Relaxed structures: Pm-3m CoAl(100) on I-4 Ni3P(110)

10 cells of CoAl(100) on 3 of Ni3P(110), with [013] along [1-13]; the film is strained by +2.8% and −0.7% in the plane and −0.3% along its normal. The learned potential PET-MAD placed the film on the substrate, for up to three pairs of terminations. DFT then relaxed up to 6 Å on each side of the interface, with the rest of the substrate held and the rest of the film rigid, and the same atoms of each slab alone.

The interface (50 Al, 50 Co, 72 Ni and 24 P atoms), relaxed in r2SCAN+rVV10:
196
Lattice="6.4754 6.2539 0 -6.4754 6.2539 0 0 0 38.4" pbc="T T F"
Ni -5.281 5.364 6.724
Ni -0.964 5.364 6.724
Ni 3.353 5.364 6.724
Ni 0.021 2.955 6.769
Ni -2.138 9.209 6.769
Ni 2.179 9.209 6.769
P -3.13 4.735 6.896
P 1.187 4.735 6.896
P -0.972 10.989 6.896
Ni -3.214 6.916 7.005
Ni 1.103 6.916 7.005
Ni 5.42 6.916 7.005
P 1.118 1.2 7.319
P -1.04 7.455 7.319
P 3.276 7.455 7.319
Ni -2.061 3.033 7.799
Ni 2.256 3.033 7.799
Ni 0.097 9.287 7.799
Ni -2.15 5.585 8.793
Ni 2.167 5.586 8.793
Ni 0.008 11.839 8.793
Ni -4.333 4.324 8.852
Ni -0.016 4.324 8.852
Ni 4.301 4.324 8.852
Ni -0.011 1.933 9.155
Ni -2.169 8.187 9.155
Ni 2.148 8.187 9.155
Ni -4.331 6.961 9.283
Ni -0.014 6.961 9.283
Ni 4.303 6.961 9.283
Ni -2.116 3.341 10.184
Ni 2.201 3.341 10.184
Ni 0.042 9.594 10.184
P -3.323 5.221 10.516
P 0.994 5.221 10.516
P 5.311 5.221 10.516
P 1.157 1.642 11.046
P -1.001 7.896 11.046
P 3.316 7.896 11.046
Ni -5.475 5.622 11.094
Ni -1.158 5.622 11.094
Ni 3.159 5.622 11.094
Ni -0.021 3.453 11.412
Ni -2.18 9.707 11.412
Ni 2.137 9.707 11.412
Ni -0.979 1.045 11.471
Ni -3.137 7.299 11.471
Ni 1.18 7.299 11.471
Ni -2.131 2.835 12.74
Ni 2.15 2.852 12.766
Ni -3.143 5.229 12.793
Ni 1.157 5.236 12.806
Ni -0.048 9.109 12.777
Ni -1.032 11.489 12.833
Ni -1.155 6.928 13.144
P -1.001 4.657 13.219
Ni -5.477 6.919 13.168
Ni 3.213 6.901 13.154
P 1.129 10.91 13.2
P 3.308 4.649 13.263
P 0.994 7.336 13.681
P 5.368 7.302 13.729
P -3.295 7.368 13.677
Ni 2.218 9.185 13.894
Ni 0.02 2.951 14.071
Ni -2.119 9.258 14.193
Ni -2.161 4.287 15.049
Ni 2.058 4.31 15.047
Ni -4.324 5.598 14.954
Ni -0.076 5.626 15.029
Ni 4.272 5.524 15.114
Ni -0.015 10.619 15.132
Ni -4.477 8.178 15.245
Ni 4.217 8.177 15.234
Ni 0.009 8.253 15.327
Ni 2.132 6.853 15.392
Ni -2.197 6.993 15.43
Ni -0.088 0.677 15.603
Ni 2.238 9.342 16.18
Ni 0.021 3.216 16.441
Ni -1.811 9.464 16.663
P 1.279 11.136 16.866
Ni -3.044 5.42 17.073
Ni 1.244 5.426 17.151
Ni 3.707 6.834 17.198
Ni -0.708 7.017 17.248
Ni 2.235 3.169 17.258
Ni -2.281 3.092 17.406
Ni -4.905 7 17.398
P 1.608 7.579 17.417
P -0.928 4.881 17.452
P -2.816 7.647 17.459
Ni -0.68 11.718 17.544
P -0.795 1.515 17.583
P 3.561 4.728 17.806
Ni 0.423 9.303 17.764
Co -4.82 4.872 19.057
Co 2.841 8.351 19.12
Co -0.688 3.493 19.157
Co -2.058 6.039 19.177
Co -1.256 9.852 19.182
Co 0.299 0.997 19.337
Co 1.807 4.645 19.326
Co 0.484 7.148 19.274
Co -3.488 8.475 19.32
Co 4.222 5.984 19.406
Al -2.861 4.095 20.386
Al 0.969 9.173 20.43
Al -1.609 1.672 20.588
Al 1.056 2.833 20.644
Al -0.217 5.339 20.602
Al -4.121 6.588 20.559
Al -1.509 7.88 20.566
Al -0.27 11.587 20.559
Al 3.588 4.107 20.749
Al 2.316 6.598 20.658
Co 0.371 0.972 22.022
Co -0.918 3.495 21.993
Co -4.798 4.723 21.959
Co -2.198 5.97 21.969
Co 0.39 7.259 22.01
Co -3.493 8.458 22.046
Co 2.952 8.528 21.97
Co -0.905 9.738 22.011
Co 1.671 4.728 22.072
Co 4.277 6.004 22.053
Al -1.568 1.625 23.398
Al 1.024 2.846 23.414
Al -2.86 4.116 23.372
Al 3.626 4.108 23.434
Al -0.273 5.37 23.402
Al -4.153 6.592 23.39
Al 2.328 6.631 23.41
Al -1.555 7.852 23.396
Al 1.034 9.123 23.386
Al -0.255 11.614 23.399
Co 0.382 0.985 24.81
Co -0.913 3.486 24.81
Co -4.798 4.737 24.81
Co 1.677 4.737 24.81
Co -2.208 5.988 24.81
Co 4.268 5.988 24.81
Co 0.382 7.239 24.81
Co -3.503 8.489 24.81
Co 2.972 8.489 24.81
Co -0.913 9.74 24.81
Al -1.56 1.61 26.214
Al 1.03 2.861 26.214
Al -2.855 4.112 26.214
Al 3.62 4.112 26.214
Al -0.265 5.362 26.214
Al -4.151 6.613 26.214
Al 2.325 6.613 26.214
Al -1.56 7.864 26.214
Al 1.03 9.115 26.214
Al -0.265 11.616 26.214
Co 0.381 0.985 27.608
Co -0.914 3.487 27.608
Co -4.799 4.738 27.608
Co 1.677 4.738 27.608
Co -2.209 5.989 27.608
Co 4.267 5.989 27.608
Co 0.381 7.239 27.608
Co -3.504 8.49 27.608
Co 2.972 8.49 27.608
Co -0.914 9.741 27.608
Al -1.561 1.611 28.989
Al 1.03 2.861 28.989
Al -2.856 4.112 28.989
Al 3.62 4.112 28.989
Al -0.265 5.363 28.989
Al -4.151 6.614 28.989
Al 2.325 6.614 28.989
Al -1.561 7.864 28.989
Al 1.03 9.115 28.989
Al -0.266 11.617 28.989
Co 0.382 0.986 30.439
Co -0.913 3.487 30.439
Co -4.798 4.738 30.439
Co 1.677 4.738 30.439
Co -2.208 5.989 30.439
Co 4.268 5.989 30.439
Co 0.382 7.24 30.439
Co -3.503 8.49 30.439
Co 2.973 8.49 30.439
Co -0.913 9.741 30.439
Al -1.56 1.613 31.745
Al 1.031 2.864 31.745
Al -2.855 4.114 31.745
Al 3.621 4.114 31.745
Al -0.264 5.365 31.745
Al -4.15 6.616 31.745
Al 2.326 6.616 31.745
Al -1.56 7.867 31.745
Al 1.031 9.118 31.745
Al -0.265 11.619 31.745

The strained slab of Pm-3m CoAl(100) alone (50 Al and 50 Co atoms), relaxed in r2SCAN+rVV10:
100
Lattice="6.4754 6.2539 0 -6.4754 6.2539 0 0 0 25.6" pbc="T T F"
Co 0.39 0.985 6.606
Co -0.908 3.488 6.606
Co -4.788 4.74 6.608
Co 1.684 4.736 6.606
Co -2.207 5.99 6.607
Co 4.274 5.989 6.605
Co 0.387 7.242 6.605
Co -3.497 8.491 6.607
Co 2.98 8.495 6.606
Co -0.906 9.74 6.606
Al -1.554 1.611 7.843
Al 1.035 2.862 7.842
Al -2.848 4.114 7.845
Al 3.627 4.114 7.842
Al -0.26 5.365 7.84
Al -4.146 6.616 7.846
Al 2.331 6.615 7.84
Al -1.554 7.865 7.843
Al 1.037 9.117 7.842
Al -0.259 11.618 7.842
Co 0.388 0.986 9.3
Co -0.906 3.488 9.3
Co -4.792 4.739 9.3
Co 1.684 4.739 9.298
Co -2.201 5.99 9.3
Co 4.274 5.989 9.299
Co 0.389 7.24 9.299
Co -3.497 8.491 9.299
Co 2.979 8.491 9.299
Co -0.906 9.742 9.299
Al -1.554 1.612 10.672
Al 1.036 2.863 10.672
Al -2.849 4.113 10.672
Al 3.626 4.113 10.672
Al -0.259 5.364 10.671
Al -4.144 6.615 10.672
Al 2.331 6.615 10.671
Al -1.554 7.866 10.672
Al 1.036 9.116 10.672
Al -0.259 11.618 10.672
Co 0.389 0.986 12.083
Co -0.906 3.488 12.083
Co -4.792 4.739 12.083
Co 1.684 4.739 12.083
Co -2.201 5.989 12.083
Co 4.274 5.989 12.083
Co 0.389 7.24 12.083
Co -3.497 8.491 12.083
Co 2.979 8.491 12.083
Co -0.906 9.742 12.083
Al -1.554 1.612 13.487
Al 1.036 2.862 13.487
Al -2.849 4.113 13.487
Al 3.627 4.113 13.487
Al -0.259 5.364 13.487
Al -4.144 6.615 13.487
Al 2.331 6.615 13.487
Al -1.554 7.866 13.487
Al 1.036 9.116 13.487
Al -0.259 11.618 13.487
Co 0.388 0.987 14.882
Co -0.907 3.489 14.882
Co -4.793 4.739 14.882
Co 1.683 4.739 14.882
Co -2.202 5.99 14.882
Co 4.273 5.99 14.882
Co 0.388 7.241 14.882
Co -3.497 8.492 14.882
Co 2.978 8.492 14.882
Co -0.907 9.742 14.882
Al -1.554 1.612 16.262
Al 1.036 2.863 16.262
Al -2.849 4.114 16.262
Al 3.626 4.114 16.262
Al -0.259 5.364 16.262
Al -4.144 6.615 16.262
Al 2.331 6.615 16.262
Al -1.554 7.866 16.262
Al 1.036 9.117 16.262
Al -0.259 11.618 16.262
Co 0.389 0.987 17.712
Co -0.906 3.489 17.712
Co -4.792 4.74 17.712
Co 1.684 4.74 17.712
Co -2.201 5.99 17.712
Co 4.274 5.99 17.712
Co 0.389 7.241 17.712
Co -3.497 8.492 17.712
Co 2.979 8.492 17.712
Co -0.906 9.743 17.712
Al -1.553 1.615 19.018
Al 1.037 2.865 19.018
Al -2.848 4.116 19.018
Al 3.627 4.116 19.018
Al -0.258 5.367 19.018
Al -4.143 6.618 19.018
Al 2.332 6.618 19.018
Al -1.553 7.868 19.018
Al 1.037 9.119 19.018
Al -0.258 11.621 19.018

The interface (50 Al, 50 Co, 72 Ni and 24 P atoms), relaxed in r2SCAN+rVV10:
196
Lattice="6.4754 6.2539 0 -6.4754 6.2539 0 0 0 38.4" pbc="T T F"
Ni -5.281 5.364 6.549
Ni -0.964 5.364 6.549
Ni 3.353 5.364 6.549
Ni 0.021 2.955 6.593
Ni -2.138 9.209 6.593
Ni 2.179 9.209 6.593
P -3.13 4.735 6.72
P 1.187 4.735 6.72
P -0.972 10.989 6.72
Ni -3.214 6.916 6.829
Ni 1.103 6.916 6.829
Ni 5.42 6.916 6.829
P 1.118 1.2 7.143
P -1.04 7.455 7.143
P 3.276 7.455 7.143
Ni -2.061 3.033 7.623
Ni 2.256 3.033 7.623
Ni 0.097 9.287 7.623
Ni -2.15 5.585 8.617
Ni 2.167 5.586 8.617
Ni 0.008 11.839 8.617
Ni -4.333 4.324 8.676
Ni -0.016 4.324 8.676
Ni 4.301 4.324 8.676
Ni -0.011 1.933 8.98
Ni -2.169 8.187 8.98
Ni 2.148 8.187 8.98
Ni -4.331 6.961 9.108
Ni -0.014 6.961 9.108
Ni 4.303 6.961 9.108
Ni -2.116 3.341 10.008
Ni 2.201 3.341 10.008
Ni 0.042 9.594 10.008
P -3.323 5.221 10.34
P 0.994 5.221 10.34
P 5.311 5.221 10.34
P 1.157 1.642 10.871
Ni -5.475 5.622 10.918
Ni -1.158 5.622 10.918
Ni 3.159 5.622 10.918
P -1.001 7.896 10.871
P 3.316 7.896 10.871
Ni -0.021 3.453 11.236
Ni -2.18 9.707 11.236
Ni 2.137 9.707 11.236
Ni -0.979 1.045 11.295
Ni -3.137 7.299 11.295
Ni 1.18 7.299 11.295
Ni -2.192 2.839 12.616
Ni 2.164 2.822 12.613
Ni -3.149 5.228 12.617
Ni 1.174 5.22 12.611
Ni -0.009 9.087 12.625
Ni -0.98 11.479 12.609
P -1.007 4.635 13.013
P 3.331 4.625 12.994
Ni -5.468 6.925 12.96
Ni -1.15 6.922 12.982
Ni 3.14 6.917 12.986
P 1.166 10.888 13.018
P 5.31 7.341 13.518
P -3.271 7.306 13.559
P 1.021 7.324 13.552
Ni 0.046 2.945 13.873
Ni -2.106 9.207 13.946
Ni 2.188 9.205 13.962
Ni 2.149 4.343 14.848
Ni -4.341 5.605 14.784
Ni 0.017 5.582 14.774
Ni 4.316 5.591 14.761
Ni -2.201 4.374 14.901
Ni -0.033 10.591 14.895
Ni -4.376 8.211 15.14
Ni -0.052 8.238 15.195
Ni 4.234 8.243 15.172
Ni -0.033 0.682 15.256
Ni 2.115 6.862 15.381
Ni -2.08 6.967 15.391
Ni 0.084 3.444 16.22
Ni -1.952 9.624 16.407
Ni 2.169 9.632 16.403
P 3.223 5.231 16.651
P -1.07 5.26 16.652
P 0.959 11.403 16.67
P -0.988 1.709 17.002
P -3.174 7.883 17.013
P 1.052 7.878 16.991
Ni 2.179 3.43 17.227
Ni -3.349 5.667 17.154
Ni 5.366 5.731 17.168
Ni -5.32 7.283 17.309
Ni -2.139 3.518 17.402
Ni 3.341 7.388 17.405
Ni 1.222 5.776 17.72
Ni -1.136 7.159 17.828
Ni 0.069 9.649 17.92
Al 2.146 10.168 19.163
Al -0.653 5.084 19.319
Al -1.95 9.035 19.297
Al -3.252 6.473 19.408
Al 0.727 7.656 19.439
Al 0.688 1.445 19.537
Al -1.896 2.553 19.492
Al 1.935 3.909 19.47
Al 3.318 6.334 19.479
Al -0.594 11.462 19.453
Co -1.269 7.046 20.734
Co -2.554 4.527 20.797
Co -5.115 5.775 20.843
Co 1.317 5.777 20.817
Co 2.634 8.28 20.834
Co 0.088 9.556 20.755
Co 0.019 3.292 20.878
Co 3.929 4.526 20.875
Co 5.243 7.022 20.913
Co -3.822 8.313 20.874
Al -0.624 5.175 22.227
Al -3.186 6.408 22.235
Al 0.685 7.665 22.224
Al -1.872 8.907 22.224
Al 2 10.159 22.224
Al 0.71 1.403 22.284
Al -1.91 2.663 22.272
Al 1.981 3.912 22.272
Al 3.276 6.41 22.267
Al -0.585 11.399 22.261
Co -1.248 7.038 23.646
Co 0.054 9.53 23.648
Co 0.041 3.292 23.673
Co -2.545 4.54 23.668
Co 3.936 4.528 23.669
Co -5.125 5.774 23.673
Co 1.331 5.791 23.659
Co 5.228 7.033 23.68
Co -3.827 8.284 23.674
Co 2.628 8.289 23.669
Al 0.695 1.407 25.063
Al -1.895 2.657 25.063
Al 1.99 3.908 25.063
Al -0.6 5.159 25.063
Al -3.19 6.41 25.063
Al 3.285 6.41 25.063
Al 0.695 7.661 25.063
Al -1.895 8.911 25.063
Al 1.99 10.162 25.063
Al -0.6 11.413 25.063
Co 0.047 3.283 26.467
Co -2.543 4.534 26.467
Co 3.933 4.534 26.467
Co -5.133 5.784 26.467
Co 1.343 5.784 26.467
Co -1.248 7.035 26.467
Co 5.228 7.035 26.467
Co -3.838 8.286 26.467
Co 2.638 8.286 26.467
Co 0.047 9.537 26.467
Al 0.694 1.407 27.861
Al -1.897 2.658 27.861
Al 1.989 3.908 27.861
Al -0.602 5.159 27.861
Al -3.192 6.41 27.861
Al 3.284 6.41 27.861
Al 0.694 7.661 27.861
Al -1.897 8.912 27.861
Al 1.989 10.162 27.861
Al -0.602 11.413 27.861
Co 0.048 3.284 29.241
Co -2.542 4.534 29.241
Co 3.933 4.534 29.241
Co -5.133 5.785 29.241
Co 1.343 5.785 29.241
Co -1.247 7.036 29.241
Co 5.228 7.036 29.241
Co -3.837 8.287 29.241
Co 2.638 8.287 29.241
Co 0.048 9.537 29.241
Al 0.694 1.407 30.68
Al -1.897 2.658 30.68
Al 1.989 3.909 30.68
Al -0.602 5.16 30.68
Al -3.192 6.41 30.68
Al 3.284 6.41 30.68
Al 0.693 7.661 30.68
Al -1.897 8.912 30.68
Al 1.989 10.163 30.68
Al -0.602 11.413 30.68
Co 0.046 3.283 31.924
Co -2.544 4.534 31.924
Co 3.931 4.534 31.924
Co -5.134 5.785 31.924
Co 1.341 5.785 31.924
Co -1.249 7.036 31.924
Co 5.227 7.036 31.924
Co -3.839 8.287 31.924
Co 2.636 8.287 31.924
Co 0.046 9.537 31.924

The strained slab of Pm-3m CoAl(100) alone (50 Al and 50 Co atoms), relaxed in r2SCAN+rVV10:
100
Lattice="6.4754 6.2539 0 -6.4754 6.2539 0 0 0 25.6" pbc="T T F"
Al 0.701 1.396 6.579
Al -1.889 2.646 6.58
Al 1.996 3.897 6.58
Al -0.595 5.148 6.58
Al -3.185 6.399 6.58
Al 3.291 6.399 6.58
Al 0.7 7.65 6.579
Al -1.89 8.9 6.579
Al 1.996 10.151 6.58
Al -0.595 11.402 6.579
Co 0.053 3.272 7.875
Co -2.537 4.522 7.875
Co 3.938 4.523 7.875
Co -5.127 5.773 7.875
Co 1.348 5.773 7.875
Co -1.242 7.024 7.875
Co 5.233 7.024 7.875
Co -3.832 8.275 7.875
Co 2.643 8.275 7.875
Co 0.053 9.526 7.875
Al 0.7 1.395 9.342
Al -1.89 2.646 9.342
Al 1.995 3.897 9.342
Al -0.595 5.148 9.342
Al -3.185 6.399 9.342
Al 3.29 6.399 9.342
Al 0.7 7.649 9.342
Al -1.89 8.9 9.342
Al 1.995 10.151 9.342
Al -0.595 11.402 9.342
Co 0.053 3.271 10.738
Co -2.537 4.522 10.738
Co 3.938 4.522 10.738
Co -5.128 5.773 10.738
Co 1.348 5.773 10.738
Co -1.242 7.024 10.738
Co 5.233 7.024 10.738
Co -3.833 8.274 10.738
Co 2.643 8.274 10.738
Co 0.053 9.525 10.738
Al 0.7 1.395 12.136
Al -1.89 2.646 12.136
Al 1.995 3.897 12.136
Al -0.595 5.147 12.136
Al -3.185 6.398 12.136
Al 3.29 6.398 12.136
Al 0.7 7.649 12.136
Al -1.89 8.9 12.136
Al 1.995 10.15 12.136
Al -0.595 11.401 12.136
Co 0.053 3.271 13.54
Co -2.538 4.522 13.54
Co 3.938 4.522 13.54
Co -5.128 5.773 13.54
Co 1.348 5.773 13.54
Co -1.242 7.024 13.54
Co 5.233 7.024 13.54
Co -3.833 8.274 13.54
Co 2.643 8.274 13.54
Co 0.053 9.525 13.54
Al 0.699 1.395 14.933
Al -1.892 2.646 14.933
Al 1.994 3.897 14.933
Al -0.597 5.147 14.933
Al -3.187 6.398 14.933
Al 3.289 6.398 14.933
Al 0.699 7.649 14.933
Al -1.892 8.9 14.933
Al 1.994 10.151 14.933
Al -0.597 11.401 14.933
Co 0.053 3.272 16.313
Co -2.537 4.523 16.313
Co 3.938 4.523 16.313
Co -5.127 5.774 16.313
Co 1.348 5.774 16.313
Co -1.242 7.024 16.313
Co 5.233 7.024 16.313
Co -3.832 8.275 16.313
Co 2.643 8.275 16.313
Co 0.053 9.526 16.313
Al 0.699 1.396 17.753
Al -1.892 2.646 17.753
Al 1.994 3.897 17.753
Al -0.596 5.148 17.753
Al -3.187 6.399 17.753
Al 3.289 6.399 17.753
Al 0.699 7.649 17.753
Al -1.892 8.9 17.753
Al 1.994 10.151 17.753
Al -0.596 11.402 17.753
Co 0.051 3.272 18.997
Co -2.539 4.522 18.997
Co 3.937 4.522 18.997
Co -5.129 5.773 18.997
Co 1.346 5.773 18.997
Co -1.244 7.024 18.997
Co 5.232 7.024 18.997
Co -3.834 8.275 18.997
Co 2.641 8.275 18.997
Co 0.051 9.526 18.997
